Relaxed structures from a DFT study of an O vacancy near the interface of Al2O3 on cation-terminated In0.5Ga0.5As(001)

They can include metastable forms and reference structures, such as a clean host or a free molecule. Learned potentials proposed many of the starting structures, and made any amorphous part.

A reaction's end (Al58As48Ga28H3In28O97, charge +1), relaxed in HSE06:
262
Lattice="11.849 0 0 0 11.7451 0 0.4268 0.5867 31.418" pbc="T T T"
In 0.483 0.043 0.036
Ga 9.096 3.109 0.123
O 7.906 10.51 0.063
Ga 2.653 3.288 0.239
In 11.419 6.567 0.281
In 6.171 11.698 0.424
Ga 2.943 9.071 0.756
Ga 8.982 9.21 0.848
As 4.397 4.689 1.515
As 7.644 1.743 1.632
As 10.27 4.673 1.673
As 7.523 7.409 1.723
As 1.679 1.618 1.798
As 1.563 7.425 1.802
As 4.437 10.54 1.943
As 10.568 10.722 1.864
In 0.068 3.171 3.128
In 5.945 3.215 3.074
Ga 9.04 0.319 3.215
Ga 3.121 6.05 3.187
Ga 8.889 6.038 3.244
In 6.013 8.916 3.279
In 0.115 9.078 3.31
Ga 3.028 0.291 3.353
As 1.702 4.603 4.626
As 7.646 10.504 4.613
As 4.476 1.748 4.694
As 10.325 1.799 4.708
As 7.528 4.591 4.688
As 10.319 7.542 4.661
As 4.354 7.557 4.731
As 1.705 10.52 4.781
In 6.057 0.219 6.131
In 0.113 6.1 6.118
Ga 8.981 9.049 6.13
In 11.913 0.284 6.165
Ga 3.06 3.184 6.152
Ga 8.94 3.2 6.186
In 5.996 6.105 6.176
Ga 3.049 9.057 6.23
As 1.683 1.738 7.63
As 7.601 1.709 7.645
As 4.402 4.648 7.643
As 10.344 4.666 7.617
As 1.662 7.581 7.643
As 7.598 7.609 7.615
As 4.443 10.539 7.64
As 10.328 10.527 7.612
Ga 8.98 0.249 9.105
Ga 3.056 0.268 9.093
In 6.012 3.195 9.114
In 11.93 3.201 9.111
Ga 3.045 6.126 9.101
Ga 8.986 6.151 9.077
In 6.015 9.067 9.123
In 11.914 9.069 9.101
As 4.41 1.739 10.579
As 10.348 1.718 10.584
As 1.657 4.704 10.575
As 7.617 4.699 10.557
As 4.423 7.574 10.579
As 10.343 7.59 10.586
As 7.611 10.539 10.584
As 1.659 10.556 10.552
In 6.051 0.31 12.044
Ga 3.032 3.237 12.009
Ga 8.993 3.239 12.019
Ga 3.011 9.054 11.983
Ga 8.965 9.052 12.041
In 11.944 0.265 12.085
In 6.05 6.153 12.085
In 11.945 6.159 12.101
As 4.397 10.527 13.384
As 1.651 1.836 13.505
As 7.625 1.829 13.507
As 4.414 4.673 13.501
As 10.319 10.505 13.513
As 10.362 4.661 13.56
As 7.648 7.607 13.591
As 1.666 7.668 13.571
Ga 3.074 0.299 14.781
Ga 8.997 0.318 14.907
In 5.993 9.163 14.914
In 5.971 3.221 15.02
Ga 3.061 6.147 14.954
In 11.935 3.248 15.122
Ga 9.028 6.099 15.076
In 11.817 9.032 15.084
As 1.599 10.746 16.252
As 7.466 10.791 16.331
As 4.498 1.52 16.369
As 4.509 7.593 16.406
As 10.362 1.63 16.521
As 7.638 4.585 16.537
As 1.762 4.748 16.518
As 10.398 7.469 16.699
Ga 2.908 9.091 17.432
Ga 8.775 9.142 17.521
Ga 3.076 2.97 17.672
In 6.434 6.486 17.823
In 0.422 0.563 18.046
Ga 8.862 2.885 18.019
O 1.545 8.037 18.185
In 6.103 0.443 18.281
In 0.504 6.235 18.344
O 7.398 8.197 18.426
O 1.624 2.191 18.635
O 7.806 1.599 18.975
O 4.35 3.407 18.994
H 9.631 3.755 19.057
O 2.845 10.066 19.111
O 8.774 10.206 19.147
O 4.395 0.765 19.648
O 3.422 6.115 19.583
Al 1.385 9.027 19.611
O 5.756 10.303 19.689
O 0.752 4.715 19.834
Al 4.607 4.915 19.83
O 6.123 5.873 19.842
Al 7.244 9.352 19.769
O 11.539 9.403 19.847
O 11.641 11.846 19.975
Al 1.17 3.044 20.112
Al 10.225 10.692 20.135
Al 4.076 10.842 20.153
O 11.819 7.023 20.499
Al 4.382 2.329 20.594
Al 8.01 1.62 20.782
O 11.472 2.601 20.848
O 6.281 2.362 20.999
O 2.304 8.376 20.977
O 9.576 0.597 21.144
O 2.637 3.023 21.107
Al 3.146 6.879 21.079
O 7.238 8.285 21.23
Al 0.471 5.597 21.33
Al 11.039 8.388 21.344
O 4.769 4.152 21.444
Al 6.224 6.8 21.373
O 9.652 9.605 21.435
Al 11.424 0.94 21.643
O 8.568 3.227 21.588
O 3.232 10.682 21.81
O 7.341 12.09 21.949
Al 10.322 3.396 21.989
Al 6.725 3.851 22.011
O 2.163 5.725 22.062
O 4.603 7.025 22.061
O 4.297 1.308 22.201
O 10.963 5.007 22.318
O 1.264 0.989 22.373
Al 3.14 4.17 22.452
O 6.909 5.619 22.522
O 9.925 7.45 22.51
Al 8.559 8.625 22.496
O 0.367 9.112 22.506
Al 2.181 9.314 22.474
Al 5.974 1.238 22.615
Al 8.974 11.634 22.78
Al 2.881 12.16 22.799
O 10.85 11.521 23.086
O 11.058 2.371 23.256
O 6.464 2.852 23.478
O 1.731 3.755 23.637
O 8.464 10.122 23.591
Al 10.278 6.159 23.672
O 2.895 8.189 23.671
Al 1.08 2.095 23.792
O 4.258 4.85 23.783
Al 11.787 10.244 23.792
O 8.845 1.286 23.949
O 7.689 7.829 23.915
Al 3.834 6.669 23.964
O 1.763 10.426 24.04
H 9.172 4.844 24.12
Al 6.785 6.393 24.201
O 11.954 6.366 24.346
O 6.165 0.554 24.38
O 2.805 1.273 24.372
Al 7.344 1.838 24.618
Al 1.301 5.121 24.718
Al 10.362 1.679 24.869
O 5.28 7.136 24.852
Al 7.887 9.238 24.979
Al 2.41 9.138 25.079
O 12.128 1.487 25.239
Al 5.22 4.346 25.164
O 6.949 4.916 25.174
O 11.028 9.442 25.177
O 2.69 6.013 25.313
O 9.743 6.994 25.277
O 6.236 9.68 25.431
Al 11.553 7.67 25.613
Al 8.607 4.131 25.713
O 10.288 3.358 25.776
Al 3.658 1.421 25.896
Al 6.024 11.353 25.853
O 4.758 2.85 25.967
O 7.841 2.558 26.096
O 1.299 8.326 26.152
O 9.755 12.179 26.215
O 1.12 4.322 26.299
Al 5.332 8.391 26.349
O 3.66 9.071 26.261
O 8.678 9.511 26.533
Al 10.339 10.427 26.619
O 4.558 11.835 26.61
Al 0.747 1.031 26.839
O 4.692 5.207 26.762
O 6.791 7.354 26.947
Al 2.73 5.133 27
Al 9.545 6.556 26.972
O 12.121 11.14 26.994
O 2.393 1.5 27.145
Al 11.509 3.654 27.069
O 11.3 6.622 27.073
O 6.958 12.069 27.196
Al 8.509 1.228 27.345
O 8.846 4.982 27.258
Al 2.581 8.138 27.482
Al 4.931 3.603 27.717
O 11.56 2.055 27.848
Al 5.801 6.193 27.925
Al 7.742 8.679 27.909
O 2.042 6.478 28.008
O 4.36 7.524 27.955
O 6.055 9.452 28.11
O 3.192 3.82 28.163
O 10.817 9.466 28.185
O 6.399 4.508 28.371
O 9.004 7.398 28.361
Al 5.407 12.145 28.364
O 8.906 2.592 28.536
Al 12.228 6.196 28.474
O 4.945 2.099 28.558
O 1.951 9.508 28.632
Al 12.212 10.421 28.582
Al 8.124 4.152 28.716
O 11.819 4.486 28.664
Al 3.096 1.971 28.777
O 9.248 11.991 28.784
O 3.721 11.892 29.134
Al 10.527 1.432 29.201
Al 5.214 8.428 29.258
Al 10.043 8.424 29.417
O 8.398 9.403 29.409
O 6.138 6.964 29.625
O 11.518 7.181 29.678
Al 3.041 10.434 29.684
Al 8.107 11.065 29.734
O 11.767 11.778 29.673
O 6.499 11.832 29.787
O 1.728 2.132 29.904
Al 0.633 3.518 30.034
O 8.34 4.701 30.422
O 4.182 9.249 30.393
O 10.886 2.676 30.554
H 4.111 3.248 30.659
O 1.49 4.641 31.059
O 10.426 8.75 31.143
O 2.178 10.714 31.18
In 6.908 6.168 31.398

A reaction's end (Al58As48Ga28H3In28O97, charge +1), relaxed in HSE06:
262
Lattice="11.849 0 0 0 11.7451 0 0.4268 0.5867 31.418" pbc="T T T"
In 6.498 5.642 0.028
In 0.496 0.094 0.083
Ga 9.075 3.134 0.096
O 7.908 10.607 0.132
Ga 2.655 3.339 0.231
In 11.425 6.593 0.285
In 6.152 0.038 0.48
Ga 2.921 9.14 0.839
Ga 8.983 9.277 0.873
As 4.395 4.734 1.525
As 7.651 1.805 1.665
As 10.258 4.699 1.659
As 1.695 1.682 1.815
As 1.547 7.46 1.831
As 7.534 7.466 1.751
As 10.573 10.775 1.894
As 4.434 10.603 2
In 0.056 3.214 3.13
In 5.939 3.266 3.091
Ga 9.039 0.367 3.233
Ga 3.115 6.08 3.199
Ga 8.895 6.073 3.249
In 6.011 8.958 3.302
In 0.102 9.111 3.332
Ga 3.025 0.346 3.385
As 1.698 4.63 4.635
As 7.651 10.538 4.626
As 4.481 1.791 4.716
As 10.331 1.835 4.721
As 7.533 4.629 4.697
As 4.353 7.584 4.739
As 10.317 7.567 4.677
As 1.703 10.551 4.791
In 6.056 0.244 6.138
In 0.113 6.124 6.124
Ga 8.977 9.071 6.137
In 11.91 0.307 6.171
Ga 3.055 3.212 6.161
Ga 8.94 3.228 6.191
In 5.994 6.132 6.181
Ga 3.047 9.082 6.233
As 7.606 1.726 7.646
As 1.686 1.753 7.632
As 4.405 4.667 7.645
As 10.347 4.684 7.621
As 1.666 7.598 7.645
As 7.598 7.626 7.62
As 10.33 10.543 7.614
As 4.446 10.555 7.64
Ga 3.055 0.276 9.088
Ga 8.98 0.257 9.101
In 6.009 3.205 9.108
In 11.928 3.208 9.107
Ga 3.046 6.135 9.097
Ga 8.985 6.16 9.074
In 6.012 9.077 9.12
In 11.912 9.077 9.096
As 7.621 4.698 10.549
As 1.663 10.555 10.544
As 4.414 1.74 10.569
As 10.353 1.717 10.577
As 1.662 4.702 10.566
As 4.426 7.574 10.572
As 10.345 7.592 10.578
As 7.616 10.539 10.577
In 6.051 0.304 12.028
Ga 3.033 3.228 11.994
Ga 8.993 3.23 12.004
Ga 3.01 9.045 11.967
Ga 8.965 9.045 12.03
In 11.943 0.256 12.071
In 6.052 6.146 12.07
In 11.944 6.15 12.083
As 4.401 10.512 13.36
As 1.657 1.819 13.488
As 7.631 1.812 13.489
As 10.368 4.644 13.54
As 4.422 4.656 13.481
As 10.322 10.491 13.499
As 7.654 7.591 13.577
As 1.668 7.651 13.55
Ga 3.076 12.018 14.755
Ga 8.997 0.296 14.89
Ga 3.061 6.123 14.923
In 5.993 9.146 14.888
In 5.976 3.199 14.995
In 11.934 3.223 15.095
Ga 9.03 6.07 15.054
In 11.816 9.004 15.059
As 1.605 10.709 16.222
As 4.514 1.48 16.333
As 7.472 10.757 16.312
As 4.505 7.571 16.367
As 10.369 1.602 16.497
As 7.649 4.546 16.513
As 1.776 4.706 16.482
As 10.402 7.437 16.672
Ga 2.909 9.058 17.408
Ga 8.775 9.099 17.495
Ga 3.08 2.912 17.63
In 6.425 6.451 17.76
In 0.416 0.507 18.009
Ga 8.867 2.835 18.003
O 1.547 8 18.163
In 6.1 0.397 18.257
In 0.515 6.19 18.287
O 7.39 8.156 18.387
O 1.64 2.118 18.593
O 7.836 1.516 18.94
O 4.341 3.342 18.961
H 9.626 3.716 19.038
O 2.847 10.02 19.095
O 8.78 10.148 19.128
O 3.387 6.04 19.533
O 4.386 0.71 19.618
Al 1.387 8.988 19.59
Al 7.243 9.302 19.739
O 5.755 10.253 19.674
O 0.769 4.63 19.763
Al 4.588 4.853 19.786
O 6.087 5.83 19.762
O 11.543 9.331 19.853
O 11.665 11.758 19.941
Al 1.189 2.962 20.068
Al 10.227 10.62 20.123
Al 4.077 10.794 20.14
O 11.829 6.954 20.475
Al 4.403 2.266 20.571
Al 8.029 1.509 20.75
O 11.504 2.49 20.806
O 6.299 2.26 20.933
Al 3.134 6.833 21.013
O 2.298 8.335 20.96
O 9.6 0.507 21.126
O 2.634 2.95 21.095
Al 0.512 5.516 21.242
O 7.237 8.224 21.188
Al 6.22 6.742 21.289
Al 11.052 8.32 21.344
O 4.775 4.069 21.393
O 9.651 9.529 21.418
O 8.592 3.129 21.517
Al 11.461 0.833 21.61
O 3.228 10.64 21.804
Al 10.336 3.265 21.916
Al 6.741 3.745 21.928
O 7.37 11.989 21.941
O 2.17 5.679 22.025
O 4.596 6.949 21.985
O 4.333 1.243 22.183
O 11.011 4.88 22.207
O 1.28 0.933 22.375
Al 3.126 4.098 22.431
O 6.931 5.52 22.38
O 9.926 7.369 22.49
Al 8.554 8.566 22.478
O 0.371 9.037 22.533
Al 2.183 9.273 22.465
Al 6.011 1.153 22.612
Al 9.009 11.546 22.794
Al 2.907 12.132 22.796
O 10.892 11.447 23.045
O 11.055 2.327 23.245
O 6.525 2.766 23.391
Al 10.23 5.91 23.461
O 1.67 3.744 23.61
O 2.929 8.139 23.634
O 8.57 10.015 23.641
O 4.231 4.777 23.734
Al 1.067 2.064 23.775
Al 3.809 6.579 23.837
Al 11.807 10.196 23.812
O 8.872 1.209 23.944
O 7.647 7.774 23.851
Al 6.893 6.233 24.035
O 1.786 10.345 24.068
O 6.202 0.521 24.389
O 2.821 1.264 24.361
O 11.748 6.361 24.429
Al 7.378 1.824 24.595
Al 1.202 5.116 24.69
O 5.324 6.979 24.679
Al 10.348 1.695 24.889
H 9.117 6.757 25.015
O 6.89 4.866 25.141
Al 2.451 9.035 25.078
Al 8.086 9.087 25.071
O 12.122 1.484 25.236
Al 5.137 4.447 25.209
O 2.633 5.983 25.215
O 11.019 9.46 25.23
O 6.35 9.628 25.405
O 9.317 7.515 25.637
Al 8.61 4.209 25.677
Al 11.559 7.743 25.68
O 10.28 3.388 25.77
Al 3.694 1.415 25.891
Al 6.094 11.309 25.869
O 7.871 2.592 26.044
O 4.709 2.92 25.974
Al 5.406 8.251 25.96
O 1.319 8.331 26.197
O 3.751 8.832 26.219
O 9.769 0.501 26.258
O 1.066 4.335 26.282
O 4.587 11.797 26.573
O 8.625 9.693 26.676
Al 10.311 10.504 26.699
Al 0.755 1.042 26.833
O 4.597 5.311 26.789
Al 2.658 5.124 26.969
O 6.611 7.48 27.05
O 12.109 11.162 27.029
O 2.407 1.479 27.131
Al 11.476 3.661 27.074
O 11.165 6.65 27.06
Al 9.418 6.633 27.199
O 6.971 12.103 27.213
O 8.741 5.048 27.275
Al 8.496 1.313 27.366
Al 2.633 8.114 27.576
Al 4.872 3.652 27.733
O 11.57 2.069 27.856
O 1.953 6.467 27.946
Al 7.653 8.854 28.044
Al 5.638 6.319 28.075
O 3.13 3.828 28.151
O 10.839 9.467 28.215
O 4.211 7.535 28.32
O 6.272 4.614 28.439
O 6.064 9.677 28.405
Al 5.436 12.133 28.386
O 4.921 2.107 28.506
O 8.769 2.675 28.53
Al 12.157 6.223 28.454
O 8.869 7.483 28.542
Al 0.395 10.417 28.601
Al 8.001 4.209 28.735
O 11.774 4.513 28.655
O 1.99 9.533 28.659
Al 3.091 1.962 28.765
O 9.28 12.078 28.817
Al 10.628 1.393 29.238
O 3.733 11.908 29.152
Al 5.203 8.534 29.398
Al 10.016 8.513 29.489
O 8.463 9.551 29.493
O 6.184 7.086 29.717
O 11.47 7.201 29.678
O 11.809 11.771 29.703
Al 3.048 10.472 29.751
Al 8.117 11.202 29.798
O 6.541 12.021 29.841
O 1.722 2.152 29.9
Al 0.636 3.549 30.018
O 8.299 4.747 30.438
O 10.891 2.691 30.542
O 4.177 9.34 30.544
H 4.109 3.3 30.646
O 1.485 4.677 31.041
O 10.461 8.807 31.197
O 2.159 10.765 31.23
